Relaxed structures from a DFT study of interstitial O in amorphous InGaZnO4 of low density (4.75 g/cm³)

They can include metastable forms and reference structures, such as a clean host or a free molecule. Learned potentials proposed many of the starting structures, and made any amorphous part.

A periodic cell (Ga24In24O97Zn24, charge -2), relaxed in HSE06:
169
Lattice="13.6523 0 0 0 13.6523 0 0 0 13.6523" pbc="T T T"
Zn 3.142 5.184 0.002
O 5.906 0.637 0.22
In 10.911 9.653 0.151
In 5.359 2.648 0.324
In 12.741 12.794 0.253
O 9.756 5.013 0.567
O 11.39 7.752 0.606
O 12.608 10.736 0.598
In 1.724 2.085 0.741
O 8.782 9.619 0.705
O 1.751 6.117 0.943
O 3.382 3.394 0.983
O 6.76 3.944 1.086
O 7.439 7.061 1.124
Zn 9.404 13.481 1.103
In 5.335 7.613 1.157
Ga 7.44 10.809 1.242
Ga 0.243 5.097 1.264
O 3.501 8.678 1.442
O 11.278 13.564 1.516
O 0.318 3.306 1.651
Zn 5.171 0.048 1.909
Ga 2.015 7.652 1.928
O 0.45 8.579 1.883
O 8.404 12.043 2.124
O 3.771 12.399 2.061
Ga 13.646 10.385 2.202
O 6.12 10.021 2.265
Ga 9.804 4.962 2.385
O -0.001 12.361 2.358
O 5.198 2.11 2.464
In 4.011 10.386 2.515
In 12.221 7.704 2.574
O 8.959 0.951 2.688
O 1.901 1.325 2.709
Zn 10.676 1.722 2.804
O 13.259 5.922 2.776
Zn 8.237 7.096 2.796
Ga 6.522 4.135 2.876
In 1.954 12.938 2.91
O 10.336 6.659 3.025
O 1.82 10.683 2.966
O 10.708 3.596 3.094
In 3.54 3.188 3.182
O 5.506 7.57 3.245
O 8.095 5.147 3.332
O 12.206 9.77 3.281
Zn 12.095 13.056 3.301
O 4.863 4.884 3.445
Ga 7.993 13.248 3.458
O 6.22 13.578 3.524
O 2.466 6.849 3.567
In 0.323 2.512 3.693
O 12.252 1.301 3.892
Zn 6.691 9.089 3.853
O 1.894 3.883 4.074
Ga 4.24 6.545 4.083
Ga 5.828 1.549 4.317
O 6.912 3.08 4.369
O 8.349 8.098 4.374
In 0.875 5.659 4.458
O 3.814 10.07 4.673
O 4.056 1.928 4.831
Ga 2.096 10.705 4.821
Zn 11.27 3.911 4.901
O 13.192 4.054 5.03
O 2.093 12.571 5.005
In 10.192 7.086 5.112
O 12.224 7.527 5.11
Zn 12.573 9.575 5.134
O 11.492 12.585 5.157
O 8.273 12.709 5.165
In 7.904 4.567 5.511
O 6.375 9.505 5.709
O 0.82 9.887 5.729
O 9.949 5.08 5.769
O 4.121 7.235 5.796
O 0.369 1.209 5.937
Ga 9.854 12.236 5.911
Ga 4.622 9.048 6.02
In 11.951 0.75 6.166
O 6.008 0.947 6.172
Zn 7.501 7.859 6.225
O 0.973 6.333 6.393
O 11.423 2.697 6.485
Ga 1.573 13.555 6.488
Ga 4.324 1.662 6.608
O 6.922 6.042 6.611
Zn 13.5 3.129 6.676
O 9.418 7.872 6.832
O 9.534 10.766 6.895
O 9.761 0.162 7.016
In 7.619 0.134 7.06
In 13.036 7.466 7.136
O 12.225 9.504 7.067
O 8.241 3.391 7.192
Zn 7.625 10.28 7.22
O 2.886 0.867 7.412
In 2.607 7.319 7.403
O 5.007 3.098 7.497
Zn 10.119 3.672 7.567
O 3.848 9.073 7.68
O 0.88 12.37 7.712
In 0.519 10.307 7.792
O 6.994 12.008 7.898
Ga 6.734 3.036 8.154
O 0.962 8.351 8.239
O 6.932 8.648 8.161
O 0.522 3.071 8.414
In 10.977 10.525 8.431
O 12.23 0.682 8.494
O 11.597 6.657 8.473
Ga 9.929 7.491 8.487
O 2.887 5.676 8.582
Zn 4.207 4.344 8.738
In 6.748 6.512 8.652
Zn 10.333 0.208 8.845
O 7.298 1.426 8.846
Zn 1.944 1.705 8.931
O 11.155 3.814 9.172
Zn 1.379 4.678 9.163
Zn 5.174 9.036 9.172
O 6.228 4.459 9.316
O 12.866 10.92 9.327
O 8.739 6.384 9.365
Zn 12.541 2.458 9.485
O 10.111 8.992 9.534
In 13.316 12.864 9.549
O 10.144 12.036 9.572
O 2.95 3.165 9.756
In 6.588 11.859 9.844
Ga 11.735 5.399 9.858
O 5.411 7.245 10.038
O 1.137 0.439 10.214
O 13.515 5.283 10.314
O 5.077 10.566 10.377
O 9.954 0.931 10.567
In 8.032 1.427 10.831
Ga 9.29 9.682 11.017
O 7.741 10.555 10.972
O 6.695 13.471 11.117
Zn 6.403 4.151 11.226
Ga 8.972 6.363 11.181
O 13.339 2.638 11.364
O 10.721 5.855 11.364
In 10.362 12.721 11.539
Ga 3.115 3.157 11.559
Ga 0.663 1.117 11.843
O 12.419 13.079 11.784
Ga 0.158 4.374 11.9
Zn 5.579 6.896 11.868
O 7.457 5.719 11.977
O 9.029 8.058 11.998
Zn 6.024 10.175 12.01
O 7.644 2.942 12.093
O 4.825 3.457 12.111
O 10.44 10.64 12.092
O 1.977 4.488 12.183
O 2.388 1.729 12.416
Ga 6.942 13.138 12.908
O 8.813 13.348 12.948
O 6.2 8.542 12.976
O 12.935 5.115 13.333
Zn 11.204 6.024 13.305
Zn 8.115 4.397 13.439
O 4.66 6.276 13.406
Ga 7.966 8.2 13.488
O 6.458 11.468 13.476
O 0.525 0.537 13.594
